Relaxed structures from a DFT study of these cases:
- the reaction O-H* + Ru(tmm)(CO)3 → O-Ru(CO)3(tmm·H)* (Ru(tmm)(CO)3 = tricarbonyl(trimethylenemethane)ruthenium) at a full inhibitor layer of acetylacetone (enol) (bound by Hacac + OH* → C5H7O2* + H2O; 3.6 per nm²), less one molecule per cell, on amorphous Al2O3 with 7.2 OH per nm²
- the reaction [C5H7O2]* + Ru(tmm)(CO)3 → [C5H7O2]Ru(tmm)(CO)2* + CO (Ru(tmm)(CO)3 = tricarbonyl(trimethylenemethane)ruthenium) at a full inhibitor layer of acetylacetone (enol) (bound by Hacac + OH* → C5H7O2* + H2O; 3.6 per nm²), less one molecule per cell, on amorphous Al2O3 with 7.2 OH per nm²
- the reaction Ru(tmm)(CO)3 → Ru(tmm)(CO)2* + CO (Ru(tmm)(CO)3 = tricarbonyl(trimethylenemethane)ruthenium) at a full inhibitor layer of acetylacetone (enol) (bound by Hacac + OH* → C5H7O2* + H2O; 3.6 per nm²) on amorphous Al2O3 with 7.2 OH per nm²
- tricarbonyl(trimethylenemethane)ruthenium adsorbed on a full inhibitor layer of acetylacetone (enol) (bound by Hacac + OH* → C5H7O2* + H2O; 3.6 per nm²), less one molecule per cell, on amorphous Al2O3 with 7.2 OH per nm²
- the reaction Ru(tmm)(CO)3 → Ru(tmm)(CO)2* + CO (Ru(tmm)(CO)3 = tricarbonyl(trimethylenemethane)ruthenium) at a full inhibitor layer of acetylacetone (enol) (bound by Hacac + OH* → C5H7O2* + H2O; 3.6 per nm²), less one molecule per cell, on amorphous Al2O3 with 7.2 OH per nm²
- the reaction [C5H7O2]* + Ru(tmm)(CO)3 → [C5H7O2]Ru(tmm)(CO)2* + CO (Ru(tmm)(CO)3 = tricarbonyl(trimethylenemethane)ruthenium) at a full inhibitor layer of acetylacetone (enol) (bound by Hacac + OH* → C5H7O2* + H2O; 3.6 per nm²) on amorphous Al2O3 with 7.2 OH per nm²
- tricarbonyl(trimethylenemethane)ruthenium adsorbed on a full inhibitor layer of acetylacetone (enol) (bound by Hacac + OH* → C5H7O2* + H2O; 3.6 per nm²) on amorphous Al2O3 with 7.2 OH per nm²
- the reaction O-H* + Ru(tmm)(CO)3 → O-Ru(CO)3(tmm·H)* (Ru(tmm)(CO)3 = tricarbonyl(trimethylenemethane)ruthenium) at a full inhibitor layer of acetylacetone (enol) (bound by Hacac + OH* → C5H7O2* + H2O; 3.6 per nm²) on amorphous Al2O3 with 7.2 OH per nm²

They can include metastable forms and reference structures, such as a clean host or a free molecule. Learned potentials proposed many of the starting structures, and made any amorphous part.

A slab (Al36C22H38O67Ru), relaxed in r2SCAN+rVV10 with the first 52 atoms held:
164
Lattice="10.3634 0 0 -0.0736 10.699 0 0 0 32.5" pbc="T T F"
H 0.559 4.656 6
H 9.607 0.713 6.199
H 5.632 10.403 6.731
O 0.467 5.129 6.829
O 9.748 10.666 6.761
H 9.216 6.821 7.071
O 5.081 10.394 7.52
H 5.85 3.325 7.611
H 1.074 0.032 7.696
O 8.667 6.339 7.703
O 9.895 2.857 7.856
O 7.309 9.059 7.923
O 7.394 1.112 8.008
O 5.21 2.731 8.013
O 2.407 3.369 8.13
Al 9.449 4.684 8.081
Al 1.776 5.05 8.104
O 2.843 6.349 8.106
Al 8.641 10.293 8.097
O 1.708 0.529 8.281
Al 1.059 2.227 8.485
Al 5.694 1.061 8.626
O 7.882 4.029 8.639
O 9.609 8.793 8.656
Al 8.473 2.212 8.85
Al 5.698 9.097 8.78
Al 8.071 7.672 8.858
O 3.776 9.044 9.201
Al 3.864 3.176 9.336
O 0.419 4.942 9.326
O 9.387 0.712 9.424
Al 3.141 7.388 9.432
O 4.031 1.361 9.509
O 6.329 7.542 9.528
Al 2.936 10.63 9.5
O 5.972 10.427 9.972
Al 6.879 4.149 10.114
O 0.801 2.328 10.245
O 5.134 4.168 10.174
Al 10.305 8.272 10.16
O 1.593 7.613 10.329
O 9.011 7.104 10.36
O 7.605 2.534 10.503
O 2.728 4.054 10.619
Al 0.226 0.58 10.739
O 4.096 6.629 10.674
Al 0.954 4.024 10.781
O 1.936 10.629 10.955
O 7.274 5.504 11.122
Al 5.875 6.843 11.183
O 9.971 9.604 11.252
Al 4.009 4.947 11.604
Al 5.899 10.112 11.637
Al 8.884 5.951 11.72
O 10.025 4.575 11.916
Al 8.024 1.828 12.084
Al 2.006 7.264 12.07
O 9.711 1.266 12.217
O 6.43 8.446 12.195
O 4.393 10.484 12.5
O 6.833 0.62 12.553
O 2.499 5.65 12.556
O 5.23 5.987 12.62
O 0.269 7.399 12.614
O 4.553 3.535 12.727
Al 2.548 10.4 12.685
Al 10.1 9.104 12.894
O 2.716 8.544 13.069
O 7.728 3.162 13.188
O 2.368 1.364 13.389
O 8.619 5.92 13.591
O 0.834 10.231 13.581
Al 6.056 3.302 13.738
Al 0.302 1.194 13.765
Al 3.538 2.564 13.817
Al 9.589 4.313 13.777
Al 7.131 8.457 13.879
Al 5.405 0.216 14.001
O 0.364 2.954 14.021
O 8.886 8.524 14.019
Al 2.311 5.315 14.284
Al 5.175 6.12 14.325
Al 10.017 6.986 14.382
O 5.112 1.885 14.477
H 1.212 3.234 14.475
O 0.593 5.482 14.5
O 6.728 9.984 14.692
O 2.732 3.738 14.808
O 6.542 7.121 14.84
O 6.051 4.662 14.854
O 3.519 6.557 14.874
Al 2.901 8.315 14.931
O 4.041 9.87 14.944
O 9.308 1.025 15.031
O 1.005 8.063 15.138
Al 7.577 5.564 15.334
O 8.741 4.131 15.436
H 0.639 8.812 15.628
Al 7.958 0.038 15.829
H 4.226 9.853 15.898
Al 9.077 2.543 16.112
O 9.116 6.635 16.074
O 7.424 1.722 16.259
O 0.547 2.353 16.535
O 3.08 8.504 16.738
H 2.598 0.759 16.842
O 9.174 9.862 16.846
H 6.772 1.925 16.931
H 3.15 2.426 16.928
H 0.963 5.16 16.897
H 1.289 6.886 16.958
O 6.821 5.712 17.085
C 9.609 6.281 17.24
H 3.236 7.659 17.164
O 6.579 10.178 17.205
C 0.707 6.091 17.418
C 2.582 1.659 17.465
C 1.171 2.119 17.613
H 0.874 8.885 17.933
O 8.835 2.88 17.99
C 9.182 9.518 18.086
C 7.393 5.877 18.194
C 8.779 6.046 18.317
H 3.046 1.435 18.424
C 6.76 9.701 18.361
H 0.953 5.988 18.474
H 4.783 8.953 18.543
C 0.165 9.251 18.677
O 5.742 2.319 18.765
C 0.572 2.274 18.871
C 8.037 9.424 18.874
C 9.603 2.666 18.982
H 0.561 10.206 19.041
H 5.563 6.279 19.198
C 5.527 9.445 19.175
H 9.234 5.939 19.293
C 6.528 5.821 19.417
H 0.111 8.568 19.524
H 5.089 10.401 19.473
H 6.341 4.776 19.675
H 1.145 2.082 19.765
C 5.213 2.363 19.777
H 8.135 9.057 19.886
H 5.73 8.861 20.072
C 8.976 2.835 20.335
H 6.994 6.311 20.272
H 8.174 2.099 20.438
H 8.52 3.825 20.394
O 2.423 4.71 20.778
C 3.134 3.845 21.011
O 2.517 0.032 21.148
H 9.69 2.709 21.148
C 3.19 0.953 21.234
Ru 4.357 2.448 21.487
H 6.833 3.749 22.065
H 6.863 1.286 22.222
C 5.858 3.742 22.535
C 5.887 1.334 22.688
H 5.467 4.705 22.838
H 5.517 0.409 23.113
C 5.449 2.574 23.252
C 4.095 2.587 23.709
H 3.666 3.525 24.041
H 3.687 1.691 24.159

A slab (Al36C22H38O67Ru), relaxed in r2SCAN+rVV10 with the first 52 atoms held:
164
Lattice="10.3634 0 0 -0.0736 10.699 0 0 0 32.5" pbc="T T F"
H 0.559 4.656 6
H 9.607 0.713 6.199
H 5.632 10.403 6.731
O 0.467 5.129 6.829
O 9.748 10.666 6.761
H 9.216 6.821 7.071
O 5.081 10.394 7.52
H 5.85 3.325 7.611
H 1.074 0.032 7.696
O 8.667 6.339 7.703
O 9.895 2.857 7.856
O 7.309 9.059 7.923
O 7.394 1.112 8.008
O 5.21 2.731 8.013
O 2.407 3.369 8.13
Al 9.449 4.684 8.081
Al 1.776 5.05 8.104
O 2.843 6.349 8.106
Al 8.641 10.293 8.097
O 1.708 0.529 8.281
Al 1.059 2.227 8.485
Al 5.694 1.061 8.626
O 7.882 4.029 8.639
O 9.609 8.793 8.656
Al 8.473 2.212 8.85
Al 5.698 9.097 8.78
Al 8.071 7.672 8.858
O 3.776 9.044 9.201
Al 3.864 3.176 9.336
O 0.419 4.942 9.326
O 9.387 0.712 9.424
Al 3.141 7.388 9.432
O 4.031 1.361 9.509
O 6.329 7.542 9.528
Al 2.936 10.63 9.5
O 5.972 10.427 9.972
Al 6.879 4.149 10.114
O 0.801 2.328 10.245
O 5.134 4.168 10.174
Al 10.305 8.272 10.16
O 1.593 7.613 10.329
O 9.011 7.104 10.36
O 7.605 2.534 10.503
O 2.728 4.054 10.619
Al 0.226 0.58 10.739
O 4.096 6.629 10.674
Al 0.954 4.024 10.781
O 1.936 10.629 10.955
O 7.274 5.504 11.122
Al 5.875 6.843 11.183
O 9.971 9.604 11.252
Al 4.009 4.947 11.604
Al 5.902 10.113 11.639
Al 8.884 5.951 11.721
O 10.023 4.572 11.915
Al 8.028 1.829 12.083
Al 2.002 7.263 12.067
O 9.713 1.263 12.227
O 6.429 8.444 12.196
O 4.392 10.482 12.498
O 6.835 0.623 12.558
O 2.497 5.649 12.55
O 5.229 5.989 12.621
O 0.265 7.398 12.612
O 4.559 3.533 12.722
Al 2.547 10.395 12.685
Al 10.097 9.103 12.894
O 2.715 8.54 13.065
O 7.736 3.164 13.19
O 2.354 1.367 13.38
O 8.613 5.919 13.592
O 0.837 10.224 13.578
Al 6.059 3.288 13.745
Al 0.323 1.194 13.767
Al 3.529 2.568 13.804
Al 9.579 4.308 13.777
Al 7.126 8.446 13.881
Al 5.392 0.212 14.006
O 0.358 2.953 14.032
O 8.881 8.522 14.015
Al 2.306 5.32 14.276
Al 5.171 6.113 14.326
Al 10.012 6.987 14.383
O 5.087 1.88 14.47
H 1.201 3.242 14.487
O 0.589 5.484 14.49
O 6.713 9.97 14.693
O 2.731 3.744 14.796
O 6.047 4.654 14.855
O 3.516 6.558 14.87
O 6.538 7.114 14.851
Al 2.889 8.315 14.928
O 4.008 9.886 14.938
O 9.369 1.015 15.085
O 0.998 8.066 15.136
Al 7.572 5.562 15.339
O 8.741 4.139 15.446
H 0.628 8.817 15.62
Al 7.942 0.063 15.805
H 4.155 9.888 15.899
O 7.357 1.777 16.035
Al 9.061 2.543 16.109
O 9.128 6.628 16.083
O 0.519 2.551 16.616
H 6.652 1.981 16.652
O 3.072 8.488 16.739
H 1.04 5.137 16.816
O 9.102 9.818 16.824
H 3.034 2.884 16.989
H 1.325 6.868 16.967
H 2.775 1.155 17.115
O 6.842 5.662 17.098
H 3.372 7.658 17.112
C 9.65 6.189 17.206
O 6.554 10.35 17.21
C 0.752 6.036 17.371
C 2.596 2.109 17.624
C 1.12 2.323 17.71
H 0.764 8.746 17.921
O 8.681 2.6 17.983
C 9.071 9.395 18.037
C 7.467 5.678 18.191
C 8.855 5.828 18.276
C 6.673 9.745 18.315
H 0.982 5.882 18.424
H 4.633 9.181 18.475
H 3.067 2.078 18.605
C 0.037 9.101 18.653
O 3.581 6.143 18.781
C 7.906 9.277 18.791
C 0.444 2.255 18.939
C 9.425 2.401 19.002
H 0.428 10.049 19.04
C 5.42 9.587 19.12
H 9.34 5.611 19.216
H 5.947 4.713 19.339
C 6.659 5.532 19.443
H 5.076 10.573 19.445
H -0.048 8.4 19.483
H 6.081 6.452 19.567
H 1.004 2.065 19.844
C 3.268 6.55 19.802
H 7.966 8.833 19.775
H 5.562 8.956 19.997
H 8.174 1.33 20.33
C 8.708 2.285 20.314
H 7.289 5.392 20.321
H 7.96 3.074 20.393
O 2.491 10.127 20.888
C 2.582 9.008 21.105
H 9.386 2.324 21.164
O 10.217 6.351 21.515
C 0.956 6.666 21.489
Ru 2.796 7.159 21.557
H 5.621 6.783 21.852
H 4.237 4.761 22.111
C 4.869 7.334 22.403
C 3.52 5.353 22.667
H 5.136 8.343 22.696
H 2.734 4.802 23.168
C 3.936 6.609 23.208
C 2.892 7.4 23.783
H 3.121 8.407 24.108
H 2.09 6.899 24.31

A slab (Al36C22H38O67Ru), relaxed in r2SCAN+rVV10 with the first 52 atoms held:
164
Lattice="10.3634 0 0 -0.0736 10.699 0 0 0 32.5" pbc="T T F"
H 0.559 4.656 6
H 9.607 0.713 6.199
H 5.632 10.403 6.731
O 0.467 5.129 6.829
O 9.748 10.666 6.761
H 9.216 6.821 7.071
O 5.081 10.394 7.52
H 5.85 3.325 7.611
H 1.074 0.032 7.696
O 8.667 6.339 7.703
O 9.895 2.857 7.856
O 7.309 9.059 7.923
O 7.394 1.112 8.008
O 5.21 2.731 8.013
O 2.407 3.369 8.13
Al 9.449 4.684 8.081
Al 1.776 5.05 8.104
O 2.843 6.349 8.106
Al 8.641 10.293 8.097
O 1.708 0.529 8.281
Al 1.059 2.227 8.485
Al 5.694 1.061 8.626
O 7.882 4.029 8.639
O 9.609 8.793 8.656
Al 8.473 2.212 8.85
Al 5.698 9.097 8.78
Al 8.071 7.672 8.858
O 3.776 9.044 9.201
Al 3.864 3.176 9.336
O 0.419 4.942 9.326
O 9.387 0.712 9.424
Al 3.141 7.388 9.432
O 4.031 1.361 9.509
O 6.329 7.542 9.528
Al 2.936 10.63 9.5
O 5.972 10.427 9.972
Al 6.879 4.149 10.114
O 0.801 2.328 10.245
O 5.134 4.168 10.174
Al 10.305 8.272 10.16
O 1.593 7.613 10.329
O 9.011 7.104 10.36
O 7.605 2.534 10.503
O 2.728 4.054 10.619
Al 0.226 0.58 10.739
O 4.096 6.629 10.674
Al 0.954 4.024 10.781
O 1.936 10.629 10.955
O 7.274 5.504 11.122
Al 5.875 6.843 11.183
O 9.971 9.604 11.252
Al 4.009 4.947 11.604
Al 5.899 10.112 11.638
Al 8.883 5.95 11.72
O 10.027 4.575 11.918
Al 8.024 1.828 12.085
Al 2.006 7.264 12.07
O 9.712 1.266 12.222
O 6.429 8.446 12.194
O 4.391 10.484 12.498
O 6.834 0.618 12.558
O 2.5 5.649 12.556
O 5.23 5.987 12.62
O 0.271 7.403 12.615
O 4.553 3.536 12.726
Al 2.546 10.398 12.686
Al 10.099 9.106 12.894
O 2.718 8.542 13.068
O 7.725 3.161 13.19
O 2.355 1.368 13.378
O 8.62 5.924 13.588
O 0.836 10.228 13.581
Al 6.054 3.295 13.744
Al 0.311 1.195 13.766
Al 3.529 2.566 13.807
Al 9.597 4.322 13.78
Al 7.129 8.455 13.877
Al 5.395 0.214 14.003
O 0.357 2.953 14.04
O 8.883 8.528 14.015
Al 2.313 5.316 14.284
Al 5.174 6.116 14.325
Al 10.019 6.993 14.383
O 5.093 1.882 14.473
H 1.21 3.236 14.486
O 0.596 5.489 14.496
O 6.712 9.974 14.698
O 2.724 3.735 14.803
O 6.542 7.119 14.838
O 6.05 4.659 14.857
O 3.52 6.557 14.874
Al 2.898 8.314 14.932
O 4.016 9.883 14.941
O 9.33 1.017 15.054
O 1.007 8.069 15.14
Al 7.577 5.571 15.332
O 8.745 4.147 15.437
H 0.638 8.821 15.622
Al 7.938 0.059 15.816
H 4.18 9.882 15.899
O 7.373 1.769 16.109
Al 9.06 2.551 16.096
O 9.129 6.641 16.072
O 0.52 2.414 16.58
H 6.677 1.985 16.731
O 3.084 8.495 16.743
H 3.045 2.277 16.848
O 9.117 9.844 16.844
H 0.991 5.124 16.898
H 1.321 6.853 16.933
H 2.493 0.622 17.129
O 6.835 5.72 17.081
H 3.328 7.661 17.148
C 9.632 6.252 17.221
O 6.552 10.319 17.216
C 0.732 6.066 17.396
C 2.507 1.635 17.549
C 1.096 2.113 17.668
H 0.775 8.774 17.928
O 8.723 2.772 17.97
C 9.1 9.465 18.073
O 3.497 4.576 18.239
C 7.426 5.838 18.186
C 8.814 5.979 18.298
C 6.7 9.805 18.361
H 3.017 1.6 18.512
H 0.969 5.98 18.456
H 4.67 9.222 18.586
C 0.071 9.149 18.671
C 0.442 2.187 18.907
C 7.949 9.396 18.852
C 9.455 2.524 18.985
H 0.489 10.089 19.049
C 5.46 9.675 19.193
H 9.275 5.826 19.264
H 5.746 6.486 19.294
C 3.345 4.515 19.368
C 6.57 5.778 19.411
H 6.129 4.783 19.494
H -0.012 8.454 19.506
H 5.109 10.678 19.458
H 0.987 1.962 19.812
H 8.024 9.005 19.857
H 5.622 9.107 20.108
H 7.986 1.806 20.334
C 8.759 2.579 20.313
H 7.124 6.007 20.321
H 8.262 3.545 20.42
H 3.321 1.653 20.811
H 5.473 2.833 20.914
H 9.441 2.428 21.148
Ru 3.168 4.478 21.288
C 1.312 4.914 21.34
O 0.197 5.169 21.405
C 3.806 6.256 21.548
C 2.977 2.264 21.636
C 5.09 3.416 21.744
O 4.207 7.309 21.75
H 2.036 1.971 22.085
H 5.814 4.024 22.272
C 3.944 2.932 22.448
C 3.401 3.831 23.418
H 2.469 3.572 23.903
H 4.079 4.452 23.989

A slab (Al36C15H32O64), relaxed in r2SCAN+rVV10 with the first 52 atoms held:
147
Lattice="10.3634 0 0 -0.0736 10.699 0 0 0 30" pbc="T T F"
H 0.559 4.656 6
H 9.607 0.713 6.199
H 5.632 10.403 6.731
O 0.467 5.129 6.829
O 9.748 10.666 6.761
H 9.216 6.821 7.071
O 5.081 10.394 7.52
H 5.85 3.325 7.611
H 1.074 0.032 7.696
O 8.667 6.339 7.703
O 9.895 2.857 7.856
O 7.309 9.059 7.923
O 7.394 1.112 8.008
O 5.21 2.731 8.013
O 2.407 3.369 8.13
Al 9.449 4.684 8.081
Al 1.776 5.05 8.104
O 2.843 6.349 8.106
Al 8.641 10.293 8.097
O 1.708 0.529 8.281
Al 1.059 2.227 8.485
Al 5.694 1.061 8.626
O 7.882 4.029 8.639
O 9.609 8.793 8.656
Al 8.473 2.212 8.85
Al 5.698 9.097 8.78
Al 8.071 7.672 8.858
O 3.776 9.044 9.201
Al 3.864 3.176 9.336
O 0.419 4.942 9.326
O 9.387 0.712 9.424
Al 3.141 7.388 9.432
O 4.031 1.361 9.509
O 6.329 7.542 9.528
Al 2.936 10.63 9.5
O 5.972 10.427 9.972
Al 6.879 4.149 10.114
O 0.801 2.328 10.245
O 5.134 4.168 10.174
Al 10.305 8.272 10.16
O 1.593 7.613 10.329
O 9.011 7.104 10.36
O 7.605 2.534 10.503
O 2.728 4.054 10.619
Al 0.226 0.58 10.739
O 4.096 6.629 10.674
Al 0.954 4.024 10.781
O 1.936 10.629 10.955
O 7.274 5.504 11.122
Al 5.875 6.843 11.183
O 9.971 9.604 11.252
Al 4.009 4.947 11.604
Al 5.901 10.114 11.639
Al 8.884 5.952 11.722
O 10.025 4.574 11.918
Al 8.027 1.829 12.084
Al 2.003 7.263 12.068
O 9.714 1.264 12.224
O 6.43 8.445 12.194
O 4.392 10.482 12.499
O 6.834 0.622 12.558
O 2.496 5.649 12.552
O 5.228 5.988 12.619
O 0.266 7.398 12.614
O 4.556 3.533 12.721
Al 2.547 10.395 12.686
Al 10.098 9.103 12.894
O 2.717 8.539 13.068
O 7.733 3.163 13.189
O 2.353 1.368 13.378
O 8.616 5.921 13.593
O 0.837 10.225 13.577
Al 6.058 3.287 13.742
Al 0.321 1.195 13.765
Al 3.529 2.567 13.804
Al 9.586 4.314 13.779
Al 7.127 8.45 13.878
Al 5.394 0.212 14.006
O 0.36 2.954 14.034
O 8.882 8.524 14.017
Al 2.307 5.319 14.279
Al 5.171 6.113 14.323
Al 10.014 6.99 14.388
O 5.088 1.88 14.47
H 1.205 3.24 14.489
O 0.591 5.486 14.499
O 6.716 9.972 14.694
O 2.732 3.743 14.798
O 6.538 7.115 14.839
O 6.047 4.654 14.85
O 3.517 6.555 14.871
Al 2.894 8.312 14.932
O 4.015 9.882 14.942
O 9.359 1.018 15.072
O 1.001 8.067 15.139
Al 7.572 5.564 15.331
O 8.742 4.142 15.442
H 0.635 8.821 15.621
Al 7.947 0.061 15.807
H 4.172 9.881 15.901
O 7.362 1.773 16.056
Al 9.06 2.546 16.105
O 9.118 6.635 16.088
O 0.521 2.512 16.606
H 6.664 1.977 16.68
O 3.081 8.493 16.74
O 9.124 9.836 16.829
H 0.993 5.16 16.868
H 3.036 2.851 16.957
H 1.287 6.889 16.967
O 6.822 5.688 17.075
H 3.313 7.658 17.15
H 2.766 1.131 17.17
C 9.616 6.234 17.235
O 6.568 10.332 17.212
C 0.719 6.074 17.408
C 2.595 2.111 17.631
C 1.122 2.345 17.711
H 0.801 8.81 17.926
O 8.686 2.665 17.975
C 9.113 9.464 18.06
C 7.408 5.764 18.187
C 8.796 5.921 18.304
C 6.712 9.794 18.348
H 0.967 5.951 18.462
H 3.071 2.129 18.611
H 4.698 9.163 18.561
C 0.088 9.182 18.663
C 7.96 9.38 18.835
C 0.45 2.361 18.942
C 9.433 2.526 19.002
H 0.489 10.135 19.026
C 5.469 9.645 19.17
H 9.261 5.745 19.264
H 5.99 4.709 19.372
C 6.541 5.652 19.403
H 5.799 6.454 19.365
H 5.087 10.639 19.418
H 0.019 8.498 19.508
H 8.035 8.981 19.837
H 1.012 2.23 19.856
H 5.639 9.089 20.091
C 8.722 2.515 20.322
H 7.106 5.727 20.33
H 8.102 1.615 20.375
H 8.051 3.374 20.384
H 9.413 2.521 21.164

A slab (Al36C15H32O64), relaxed in r2SCAN+rVV10 with the first 52 atoms held:
147
Lattice="10.3634 0 0 -0.0736 10.699 0 0 0 30" pbc="T T F"
H 0.559 4.656 6
H 9.607 0.713 6.199
H 5.632 10.403 6.731
O 0.467 5.129 6.829
O 9.748 10.666 6.761
H 9.216 6.821 7.071
O 5.081 10.394 7.52
H 5.85 3.325 7.611
H 1.074 0.032 7.696
O 8.667 6.339 7.703
O 9.895 2.857 7.856
O 7.309 9.059 7.923
O 7.394 1.112 8.008
O 5.21 2.731 8.013
O 2.407 3.369 8.13
Al 9.449 4.684 8.081
Al 1.776 5.05 8.104
O 2.843 6.349 8.106
Al 8.641 10.293 8.097
O 1.708 0.529 8.281
Al 1.059 2.227 8.485
Al 5.694 1.061 8.626
O 7.882 4.029 8.639
O 9.609 8.793 8.656
Al 8.473 2.212 8.85
Al 5.698 9.097 8.78
Al 8.071 7.672 8.858
O 3.776 9.044 9.201
Al 3.864 3.176 9.336
O 0.419 4.942 9.326
O 9.387 0.712 9.424
Al 3.141 7.388 9.432
O 4.031 1.361 9.509
O 6.329 7.542 9.528
Al 2.936 10.63 9.5
O 5.972 10.427 9.972
Al 6.879 4.149 10.114
O 0.801 2.328 10.245
O 5.134 4.168 10.174
Al 10.305 8.272 10.16
O 1.593 7.613 10.329
O 9.011 7.104 10.36
O 7.605 2.534 10.503
O 2.728 4.054 10.619
Al 0.226 0.58 10.739
O 4.096 6.629 10.674
Al 0.954 4.024 10.781
O 1.936 10.629 10.955
O 7.274 5.504 11.122
Al 5.875 6.843 11.183
O 9.971 9.604 11.252
Al 4.009 4.947 11.604
Al 5.901 10.113 11.638
Al 8.884 5.952 11.721
O 10.024 4.574 11.916
Al 8.028 1.829 12.083
Al 2.002 7.263 12.069
O 9.712 1.262 12.225
O 6.431 8.446 12.195
O 4.392 10.482 12.497
O 6.832 0.624 12.557
O 2.497 5.649 12.551
O 5.228 5.989 12.619
O 0.266 7.398 12.614
O 4.558 3.532 12.72
Al 2.547 10.395 12.686
Al 10.097 9.102 12.894
O 2.716 8.54 13.068
O 7.737 3.164 13.189
O 2.355 1.366 13.381
O 8.615 5.92 13.594
O 0.836 10.224 13.579
Al 6.06 3.288 13.742
Al 0.319 1.193 13.768
Al 3.531 2.566 13.804
Al 9.583 4.31 13.777
Al 7.128 8.45 13.879
Al 5.396 0.213 14.003
O 0.36 2.953 14.026
O 8.883 8.522 14.017
Al 2.307 5.318 14.278
Al 5.171 6.114 14.324
Al 10.014 6.987 14.388
O 5.091 1.88 14.47
H 1.204 3.24 14.484
O 0.591 5.484 14.495
O 6.719 9.974 14.691
O 2.733 3.742 14.796
O 6.049 4.655 14.848
O 6.538 7.116 14.842
O 3.517 6.555 14.872
Al 2.896 8.313 14.931
O 4.019 9.88 14.939
O 9.358 1.018 15.078
O 1.003 8.064 15.14
Al 7.574 5.564 15.33
O 8.743 4.142 15.442
H 0.636 8.816 15.624
Al 7.941 0.064 15.813
H 4.18 9.879 15.898
O 7.362 1.779 16.06
Al 9.062 2.548 16.109
O 9.122 6.633 16.09
O 0.525 2.52 16.597
H 6.66 1.987 16.679
O 3.081 8.499 16.738
O 9.105 9.834 16.84
H 3.042 2.748 16.917
H 0.995 5.134 16.864
H 1.296 6.864 16.953
H 2.732 1.029 17.107
O 6.828 5.678 17.077
C 9.624 6.219 17.232
H 3.301 7.663 17.154
O 6.547 10.342 17.204
C 0.727 6.052 17.399
C 2.593 2.007 17.583
C 1.127 2.271 17.686
H 0.75 8.753 17.942
O 8.702 2.659 17.982
C 9.075 9.439 18.064
C 7.421 5.73 18.187
C 8.807 5.895 18.299
C 6.673 9.777 18.33
H 0.978 5.935 18.452
H 4.631 9.221 18.489
H 3.083 1.996 18.556
C 0.041 9.137 18.675
C 7.913 9.347 18.823
C 0.458 2.232 18.919
C 9.448 2.448 18.997
H 0.455 10.086 19.036
C 5.419 9.621 19.135
H 9.277 5.708 19.255
H 5.708 6.227 19.328
H 6.172 4.537 19.419
C 6.565 5.556 19.404
H -0.044 8.457 19.522
H 5.083 10.609 19.464
H 1.019 2.033 19.822
H 7.974 8.931 19.819
H 5.562 8.989 20.01
H 8 1.632 20.314
C 8.749 2.427 20.322
H 7.107 5.752 20.328
H 8.217 3.369 20.465
H 9.436 2.266 21.151
